Relaxed structures from a DFT study of Ru(acac)2(CO)2 adsorbed on Ru(0001) precovered with 15.7 Si per nm²

They can include metastable forms and reference structures, such as a clean host or a free molecule. Learned potentials proposed many of the starting structures, and made any amorphous part.

A slab (C12H14O6Ru101Si25), relaxed in rev-vdW-DF2 with the first 50 atoms held:
158
Lattice="13.5531 0 0 -6.7765 11.7373 0 0 0 30" pbc="T T F"
Ru 0 1.565 6
Ru 2.711 1.565 6
Ru 5.421 1.565 6
Ru 8.132 1.565 6
Ru 10.842 1.565 6
Ru -1.355 3.912 6
Ru 1.355 3.912 6
Ru 4.066 3.912 6
Ru 6.777 3.912 6
Ru 9.487 3.912 6
Ru -2.711 6.26 6
Ru 0 6.26 6
Ru 2.711 6.26 6
Ru 5.421 6.26 6
Ru 8.132 6.26 6
Ru -4.066 8.607 6
Ru -1.355 8.607 6
Ru 1.355 8.607 6
Ru 4.066 8.607 6
Ru 6.776 8.607 6
Ru -5.421 10.955 6
Ru -2.711 10.955 6
Ru 0 10.955 6
Ru 2.711 10.955 6
Ru 5.421 10.955 6
Ru 1.355 0.782 8.138
Ru 4.066 0.782 8.138
Ru 6.777 0.782 8.138
Ru 9.487 0.782 8.138
Ru 12.198 0.782 8.138
Ru 0 3.13 8.138
Ru 2.711 3.13 8.138
Ru 5.421 3.13 8.138
Ru 8.132 3.13 8.138
Ru 10.843 3.13 8.138
Ru -1.355 5.477 8.138
Ru 1.355 5.477 8.138
Ru 4.066 5.477 8.138
Ru 6.777 5.477 8.138
Ru 9.487 5.477 8.138
Ru -2.711 7.825 8.138
Ru 0 7.825 8.138
Ru 2.711 7.825 8.138
Ru 5.421 7.825 8.138
Ru 8.132 7.825 8.138
Ru -4.066 10.172 8.138
Ru -1.355 10.172 8.138
Ru 1.355 10.172 8.138
Ru 4.066 10.172 8.138
Ru 6.777 10.172 8.138
Ru 0.012 1.562 10.239
Ru 2.716 1.551 10.247
Ru 5.407 1.563 10.244
Ru 8.137 1.579 10.232
Ru 10.839 1.57 10.225
Ru 1.348 3.922 10.24
Ru 4.073 3.91 10.237
Ru 9.489 3.91 10.242
Ru -2.706 6.259 10.241
Ru 2.714 6.26 10.242
Ru -4.065 8.604 10.208
Ru 6.765 8.6 10.245
Ru -0.004 10.947 10.228
Ru 2.711 10.95 10.204
Ru -5.423 10.961 10.238
Ru -2.708 10.956 10.249
Ru 5.423 10.953 10.225
Ru -1.36 3.914 10.257
Ru 6.785 3.927 10.282
Ru 8.101 6.245 10.26
Ru -0.005 6.276 10.289
Ru 5.443 6.261 10.286
Ru -1.331 8.596 10.271
Ru 1.329 8.597 10.262
Ru 4.088 8.605 10.251
Ru 9.492 0.756 12.326
Ru -2.736 7.845 12.337
Ru 8.155 7.848 12.331
Ru -4.076 10.147 12.328
Ru 4.056 10.2 12.334
Ru 1.362 0.776 12.449
Ru 6.785 0.778 12.351
Ru 12.21 0.786 12.367
Ru 0.009 3.115 12.403
Ru 2.707 3.124 12.365
Ru 5.417 3.106 12.422
Ru 10.86 3.098 12.436
Ru 1.367 5.468 12.437
Ru 4.07 5.461 12.393
Ru 9.486 5.472 12.375
Ru 2.725 7.826 12.362
Ru -1.329 10.189 12.407
Ru 1.389 10.201 12.353
Ru 6.769 10.188 12.403
Ru 4.067 0.755 12.501
Ru 8.161 3.106 12.46
Ru -1.388 5.466 12.46
Ru 5.423 7.871 12.548
Ru 6.786 5.46 12.614
Ru 0.01 7.832 12.611
Si -2.805 6.409 14.349
Si 8.32 6.501 14.332
Si -1.668 8.732 14.338
Si 1.664 8.851 14.33
Si 8.24 1.402 14.369
Si 10.752 1.385 14.361
Si 0.041 1.501 14.448
Si 2.712 1.61 14.431
Si 6.778 3.502 14.401
Si 1.383 3.871 14.411
Si 4.003 3.851 14.358
Si 9.591 3.951 14.372
Si -0.066 5.934 14.392
Si 2.717 6.285 14.352
Si 5.183 6.377 14.396
Si 6.991 8.677 14.36
Si 4.083 8.85 14.418
Si -2.893 10.817 14.389
Si -5.421 10.886 14.385
Si 0.14 11.019 14.352
Si 5.319 11.034 14.378
Si 5.41 1.387 14.455
Si -1.361 3.703 14.46
Si 0.04 7.865 15.786
Si 6.815 5.411 15.859
H -4.453 8.711 16.351
H -3.027 7.992 17.183
H 3.841 10.97 17.193
H 3.913 4.757 17.267
C -3.969 8.537 17.324
H 2.324 5.57 17.419
H 2.25 10.165 17.361
H 2.392 7.882 17.6
H -3.748 9.532 17.745
C 3.286 5.39 17.914
C 3.188 10.406 17.878
C 3.378 7.902 18.065
C 8.638 7.823 18.249
C 4.011 6.663 18.257
O 7.456 8.319 18.299
C 3.914 9.173 18.352
H -3.454 6.355 18.738
O 5.195 6.496 18.726
H 2.976 11.062 18.736
H 3.116 4.825 18.844
C 9.099 6.715 18.977
O 4.987 9.418 19.007
Ru 6.147 7.949 19.872
C 8.401 6.019 19.98
H 9.992 4.552 20.165
H 8.329 3.906 20.263
C 8.982 4.747 20.541
O 7.285 6.358 20.507
C 7.064 9.188 20.92
C 4.93 7.683 21.26
H 8.996 4.797 21.639
O 7.63 9.959 21.569
O 4.183 7.521 22.126

A slab (C12H14O6Ru101Si25), relaxed in rev-vdW-DF2 with the first 50 atoms held:
158
Lattice="13.5531 0 0 -6.7765 11.7373 0 0 0 30" pbc="T T F"
Ru 0 1.565 6
Ru 2.711 1.565 6
Ru 5.421 1.565 6
Ru 8.132 1.565 6
Ru 10.842 1.565 6
Ru -1.355 3.912 6
Ru 1.355 3.912 6
Ru 4.066 3.912 6
Ru 6.777 3.912 6
Ru 9.487 3.912 6
Ru -2.711 6.26 6
Ru 0 6.26 6
Ru 2.711 6.26 6
Ru 5.421 6.26 6
Ru 8.132 6.26 6
Ru -4.066 8.607 6
Ru -1.355 8.607 6
Ru 1.355 8.607 6
Ru 4.066 8.607 6
Ru 6.776 8.607 6
Ru -5.421 10.955 6
Ru -2.711 10.955 6
Ru 0 10.955 6
Ru 2.711 10.955 6
Ru 5.421 10.955 6
Ru 1.355 0.782 8.138
Ru 4.066 0.782 8.138
Ru 6.777 0.782 8.138
Ru 9.487 0.782 8.138
Ru 12.198 0.782 8.138
Ru 0 3.13 8.138
Ru 2.711 3.13 8.138
Ru 5.421 3.13 8.138
Ru 8.132 3.13 8.138
Ru 10.843 3.13 8.138
Ru -1.355 5.477 8.138
Ru 1.355 5.477 8.138
Ru 4.066 5.477 8.138
Ru 6.777 5.477 8.138
Ru 9.487 5.477 8.138
Ru -2.711 7.825 8.138
Ru 0 7.825 8.138
Ru 2.711 7.825 8.138
Ru 5.421 7.825 8.138
Ru 8.132 7.825 8.138
Ru -4.066 10.172 8.138
Ru -1.355 10.172 8.138
Ru 1.355 10.172 8.138
Ru 4.066 10.172 8.138
Ru 6.777 10.172 8.138
Ru 0.012 1.561 10.239
Ru 2.715 1.552 10.248
Ru 5.407 1.562 10.244
Ru 8.138 1.578 10.231
Ru 10.839 1.57 10.225
Ru 1.348 3.923 10.242
Ru 4.072 3.91 10.239
Ru 9.49 3.909 10.24
Ru -2.705 6.26 10.241
Ru 2.713 6.258 10.245
Ru -4.065 8.605 10.207
Ru 6.767 8.601 10.245
Ru -0.004 10.946 10.229
Ru 2.711 10.949 10.204
Ru -5.423 10.961 10.239
Ru -2.708 10.957 10.25
Ru 5.423 10.952 10.226
Ru -1.359 3.914 10.256
Ru 6.783 3.926 10.281
Ru 8.102 6.244 10.26
Ru -0.004 6.275 10.288
Ru 5.442 6.261 10.286
Ru -1.331 8.596 10.27
Ru 1.331 8.597 10.26
Ru 4.085 8.604 10.25
Ru 6.783 0.778 12.348
Ru 9.492 0.755 12.325
Ru -2.734 7.847 12.337
Ru 8.157 7.847 12.329
Ru -4.074 10.148 12.33
Ru 4.056 10.199 12.335
Ru 12.21 0.785 12.366
Ru 0.007 3.115 12.402
Ru 2.707 3.125 12.37
Ru 5.416 3.105 12.422
Ru 10.859 3.099 12.434
Ru 1.367 5.469 12.445
Ru 4.068 5.46 12.402
Ru 9.487 5.471 12.375
Ru 2.726 7.821 12.367
Ru -1.33 10.188 12.408
Ru 1.389 10.202 12.352
Ru 6.77 10.188 12.407
Ru 1.362 0.777 12.451
Ru 4.067 0.756 12.503
Ru 8.159 3.107 12.457
Ru -1.387 5.466 12.459
Ru 5.427 7.87 12.536
Ru 6.785 5.458 12.591
Ru 0.008 7.833 12.611
Si -2.802 6.413 14.348
Si 8.32 6.49 14.319
Si -1.658 8.729 14.347
Si 1.633 8.833 14.321
Si 0.137 11.018 14.35
Si 8.241 1.403 14.357
Si 10.758 1.397 14.354
Si 0.034 1.496 14.448
Si 2.709 1.619 14.432
Si 6.77 3.482 14.399
Si 4.004 3.849 14.369
Si 1.365 3.877 14.415
Si 9.588 3.944 14.372
Si -0.072 5.967 14.394
Si 2.722 6.263 14.377
Si 5.189 6.388 14.387
Si 7.001 8.673 14.357
Si 4.065 8.827 14.402
Si -2.887 10.817 14.393
Si -5.417 10.889 14.387
Si 5.307 11.025 14.376
Si 5.411 1.368 14.463
Si -1.358 3.719 14.457
Si 6.812 5.392 15.839
Si 0.03 7.885 15.83
H -4.063 8.948 16.452
H 2.564 10.332 16.567
H 9.653 0.314 16.984
H 9.122 7.323 17.128
C -4.092 8.337 17.369
C 2.525 11.086 17.369
H 7.809 1.531 17.679
H 4.611 2.159 17.772
H -2.569 6.227 17.951
C -2.748 8.351 18.04
H -4.824 8.817 18.038
C 1.143 11.161 17.954
C 7.301 0.671 18.115
H 6.109 3.02 18.208
H 3.217 10.74 18.155
C -2.103 7.135 18.333
O -2.285 9.518 18.292
O 0.633 10.026 18.282
C 5.396 2.256 18.543
H 0.701 5.668 18.569
C 6.056 0.914 18.726
H -0.879 4.84 18.66
C -0.255 5.618 19.116
C -0.912 6.973 19.071
O 5.389 0.092 19.448
H 4.91 2.573 19.474
O -0.298 7.878 19.736
Ru -0.841 9.868 19.745
H -0.021 5.349 20.155
C -2.133 9.64 21.07
C 0.425 10.275 21.052
O -2.931 9.5 21.893
O 1.208 10.524 21.864

A slab (C12H14O6Ru101Si25), relaxed in rev-vdW-DF2 with the first 50 atoms held:
158
Lattice="13.5531 0 0 -6.7765 11.7373 0 0 0 30" pbc="T T F"
Ru 0 1.565 6
Ru 2.711 1.565 6
Ru 5.421 1.565 6
Ru 8.132 1.565 6
Ru 10.842 1.565 6
Ru -1.355 3.912 6
Ru 1.355 3.912 6
Ru 4.066 3.912 6
Ru 6.777 3.912 6
Ru 9.487 3.912 6
Ru -2.711 6.26 6
Ru 0 6.26 6
Ru 2.711 6.26 6
Ru 5.421 6.26 6
Ru 8.132 6.26 6
Ru -4.066 8.607 6
Ru -1.355 8.607 6
Ru 1.355 8.607 6
Ru 4.066 8.607 6
Ru 6.776 8.607 6
Ru -5.421 10.955 6
Ru -2.711 10.955 6
Ru 0 10.955 6
Ru 2.711 10.955 6
Ru 5.421 10.955 6
Ru 1.355 0.782 8.138
Ru 4.066 0.782 8.138
Ru 6.777 0.782 8.138
Ru 9.487 0.782 8.138
Ru 12.198 0.782 8.138
Ru 0 3.13 8.138
Ru 2.711 3.13 8.138
Ru 5.421 3.13 8.138
Ru 8.132 3.13 8.138
Ru 10.843 3.13 8.138
Ru -1.355 5.477 8.138
Ru 1.355 5.477 8.138
Ru 4.066 5.477 8.138
Ru 6.777 5.477 8.138
Ru 9.487 5.477 8.138
Ru -2.711 7.825 8.138
Ru 0 7.825 8.138
Ru 2.711 7.825 8.138
Ru 5.421 7.825 8.138
Ru 8.132 7.825 8.138
Ru -4.066 10.172 8.138
Ru -1.355 10.172 8.138
Ru 1.355 10.172 8.138
Ru 4.066 10.172 8.138
Ru 6.777 10.172 8.138
Ru 0.013 1.561 10.239
Ru 2.715 1.552 10.248
Ru 5.407 1.564 10.244
Ru 8.138 1.579 10.232
Ru 10.839 1.569 10.225
Ru 1.348 3.922 10.242
Ru 4.072 3.911 10.24
Ru 9.489 3.91 10.241
Ru -2.705 6.259 10.241
Ru 2.714 6.259 10.245
Ru -4.065 8.605 10.207
Ru 6.766 8.601 10.244
Ru -0.004 10.947 10.228
Ru 2.711 10.949 10.204
Ru -5.422 10.961 10.238
Ru -2.709 10.957 10.248
Ru 5.422 10.952 10.225
Ru -1.359 3.914 10.256
Ru 6.783 3.927 10.281
Ru 8.101 6.245 10.259
Ru -0.003 6.275 10.289
Ru 5.442 6.261 10.287
Ru -1.331 8.596 10.269
Ru 1.33 8.597 10.262
Ru 4.086 8.605 10.251
Ru 6.784 0.781 12.349
Ru 9.492 0.756 12.327
Ru -2.736 7.845 12.336
Ru 8.156 7.849 12.33
Ru -4.076 10.148 12.327
Ru 4.056 10.201 12.336
Ru 12.21 0.785 12.367
Ru 0.008 3.114 12.403
Ru 2.707 3.125 12.371
Ru 5.416 3.107 12.426
Ru 10.859 3.099 12.431
Ru 1.368 5.469 12.446
Ru 4.068 5.462 12.402
Ru 9.486 5.473 12.375
Ru 2.726 7.822 12.365
Ru -1.331 10.189 12.404
Ru 1.389 10.201 12.354
Ru 6.769 10.19 12.4
Ru 1.361 0.775 12.453
Ru 4.067 0.757 12.497
Ru 8.16 3.108 12.458
Ru -1.388 5.466 12.46
Ru 5.425 7.873 12.539
Ru 6.784 5.463 12.6
Ru 0.01 7.832 12.603
Si -2.805 6.41 14.349
Si 8.318 6.497 14.325
Si -1.66 8.729 14.333
Si 1.655 8.841 14.324
Si 0.133 11.02 14.344
Si 8.238 1.41 14.364
Si 10.758 1.395 14.354
Si 2.713 1.608 14.432
Si 6.777 3.507 14.399
Si 1.373 3.867 14.416
Si 3.999 3.853 14.372
Si 9.593 3.948 14.37
Si -0.068 5.939 14.392
Si 2.72 6.273 14.377
Si 5.186 6.391 14.393
Si 6.997 8.68 14.359
Si 4.08 8.839 14.416
Si -2.886 10.822 14.382
Si -5.417 10.881 14.393
Si 5.324 11.029 14.382
Si 5.41 1.39 14.455
Si 0.037 1.49 14.456
Si -1.36 3.705 14.458
Si 0.039 7.863 15.796
Si 6.816 5.413 15.855
H -4.298 8.383 16.297
H 3.029 11.252 16.349
H 1.679 10.317 17.085
H -3.009 9.212 17.222
C -3.979 8.706 17.303
C 2.634 10.82 17.283
H 2.35 8.222 17.817
H -3.806 11.318 17.764
H 4.366 5.662 17.946
H -3.876 7.793 17.91
C -5.036 9.585 17.912
C 3.658 9.905 17.896
H 0.774 2.061 17.953
H 2.462 11.666 17.968
O 4.795 10.45 18.128
C -4.755 10.94 18.144
C 3.324 8.568 18.166
O 7.403 8.998 18.157
H 2.503 1.784 18.296
H 2.701 6.028 18.46
C 1.485 1.605 18.664
C 3.759 6.157 18.723
C 1.171 0.135 18.769
C 4.149 7.612 18.786
O 5.239 7.843 19.418
O -6.66 11.604 19.444
H 1.34 2.094 19.636
Ru 6.079 9.719 19.593
H 3.978 5.662 19.678
C 7.256 9.153 20.923
C 4.876 10.278 20.902
O 4.137 10.626 21.72
O 7.98 8.803 21.752

A slab (C12H14O6Ru101Si25), relaxed in rev-vdW-DF2 with the first 50 atoms held:
158
Lattice="13.5531 0 0 -6.7765 11.7373 0 0 0 30" pbc="T T F"
Ru 0 1.565 6
Ru 2.711 1.565 6
Ru 5.421 1.565 6
Ru 8.132 1.565 6
Ru 10.842 1.565 6
Ru -1.355 3.912 6
Ru 1.355 3.912 6
Ru 4.066 3.912 6
Ru 6.777 3.912 6
Ru 9.487 3.912 6
Ru -2.711 6.26 6
Ru 0 6.26 6
Ru 2.711 6.26 6
Ru 5.421 6.26 6
Ru 8.132 6.26 6
Ru -4.066 8.607 6
Ru -1.355 8.607 6
Ru 1.355 8.607 6
Ru 4.066 8.607 6
Ru 6.776 8.607 6
Ru -5.421 10.955 6
Ru -2.711 10.955 6
Ru 0 10.955 6
Ru 2.711 10.955 6
Ru 5.421 10.955 6
Ru 1.355 0.782 8.138
Ru 4.066 0.782 8.138
Ru 6.777 0.782 8.138
Ru 9.487 0.782 8.138
Ru 12.198 0.782 8.138
Ru 0 3.13 8.138
Ru 2.711 3.13 8.138
Ru 5.421 3.13 8.138
Ru 8.132 3.13 8.138
Ru 10.843 3.13 8.138
Ru -1.355 5.477 8.138
Ru 1.355 5.477 8.138
Ru 4.066 5.477 8.138
Ru 6.777 5.477 8.138
Ru 9.487 5.477 8.138
Ru -2.711 7.825 8.138
Ru 0 7.825 8.138
Ru 2.711 7.825 8.138
Ru 5.421 7.825 8.138
Ru 8.132 7.825 8.138
Ru -4.066 10.172 8.138
Ru -1.355 10.172 8.138
Ru 1.355 10.172 8.138
Ru 4.066 10.172 8.138
Ru 6.777 10.172 8.138
Ru 0.012 1.561 10.238
Ru 2.716 1.552 10.248
Ru 5.407 1.563 10.244
Ru 8.138 1.579 10.231
Ru 10.839 1.569 10.225
Ru 1.348 3.922 10.242
Ru 4.073 3.911 10.24
Ru 9.489 3.91 10.24
Ru -2.705 6.259 10.24
Ru 2.714 6.259 10.245
Ru -4.065 8.605 10.206
Ru 6.767 8.602 10.244
Ru -0.003 10.946 10.228
Ru 2.711 10.949 10.206
Ru -5.423 10.962 10.237
Ru -2.708 10.957 10.249
Ru 5.423 10.952 10.226
Ru -1.359 3.915 10.256
Ru 6.783 3.926 10.283
Ru 8.102 6.244 10.261
Ru -0.003 6.275 10.288
Ru 5.442 6.26 10.286
Ru -1.331 8.596 10.269
Ru 1.33 8.598 10.262
Ru 4.085 8.604 10.25
Ru 6.784 0.779 12.348
Ru 9.493 0.756 12.328
Ru -2.734 7.847 12.335
Ru 8.158 7.847 12.331
Ru -4.074 10.148 12.325
Ru 4.055 10.199 12.335
Ru 1.362 0.778 12.449
Ru 12.21 0.786 12.365
Ru 0.007 3.115 12.403
Ru 2.707 3.125 12.37
Ru 5.415 3.106 12.425
Ru 10.859 3.1 12.428
Ru 1.369 5.468 12.441
Ru 4.068 5.46 12.403
Ru 9.487 5.473 12.376
Ru 2.725 7.821 12.368
Ru -1.33 10.188 12.405
Ru 1.388 10.203 12.357
Ru 6.771 10.188 12.408
Ru 4.067 0.754 12.501
Ru 8.16 3.106 12.458
Ru -1.386 5.466 12.462
Ru 5.427 7.869 12.53
Ru 6.788 5.46 12.603
Ru 0.008 7.832 12.611
Si -2.799 6.411 14.346
Si 8.33 6.502 14.33
Si -1.657 8.727 14.344
Si 1.635 8.837 14.328
Si 8.242 1.404 14.363
Si 10.763 1.399 14.356
Si 0.03 1.503 14.448
Si 2.711 1.613 14.428
Si 6.773 3.483 14.4
Si 1.366 3.872 14.415
Si 3.999 3.852 14.37
Si 9.59 3.946 14.369
Si -0.06 5.964 14.392
Si 2.719 6.267 14.379
Si 5.188 6.392 14.386
Si 6.995 8.675 14.355
Si 4.066 8.822 14.4
Si -2.888 10.805 14.384
Si -5.414 10.895 14.382
Si 0.131 11.024 14.353
Si 5.314 11.022 14.368
Si 5.41 1.372 14.46
Si -1.364 3.726 14.454
Si 6.815 5.396 15.835
Si 0.037 7.883 15.831
H 2.472 11.234 16.366
H -3.354 7.93 16.815
H -4.64 9.194 16.784
H 3.822 10.32 17.119
C 2.897 10.875 17.318
C -3.871 8.706 17.398
H -4.154 11.345 17.593
H 4.672 2.216 17.754
H 9.905 0.035 17.913
H 2.943 1.856 17.996
H 3.107 8.318 18.039
C -2.88 9.68 17.97
C 1.874 10.057 18.054
C -3.22 11.039 18.064
H -4.375 8.194 18.237
O 0.769 10.663 18.287
C 3.941 1.758 18.442
C 2.17 8.731 18.413
O -1.771 9.16 18.358
C 4.326 0.318 18.662
H 0.969 5.823 18.755
H 2.712 6.203 18.847
C 1.367 7.873 19.191
C 1.731 6.414 19.289
O 5.36 0.159 19.402
H 3.989 2.311 19.39
Ru -0.551 10.066 19.778
O 0.321 8.2 19.853
H 1.715 6.091 20.339
C -1.776 9.619 21.111
C 0.583 10.793 21.067
O -2.532 9.341 21.939
O 1.283 11.243 21.868
